Relaxed structures from a DFT study of gaseous PH3; name: phosphine

They can include metastable forms and fragments. An ion may have rearranged or come apart. Learned potentials proposed many of the starting structures.

The neutral form of PH3 (3 H and 1 P atoms, singlet), relaxed in ωB97X-D3(BJ):
4
pbc="F F F"
P -0.481 -0.082 -0.298
H 0.751 -0.68 -0.659
H 0.089 1.201 -0.11
H -0.359 -0.439 1.067

The cation of PH3 (3 H and 1 P atoms, charge +1, doublet), relaxed in ωB97X-D3(BJ):
4
pbc="F F F"
P -0.238 -0.038 -0.149
H 0.742 -0.799 -0.802
H 0.017 1.339 -0.193
H -0.52 -0.502 1.144
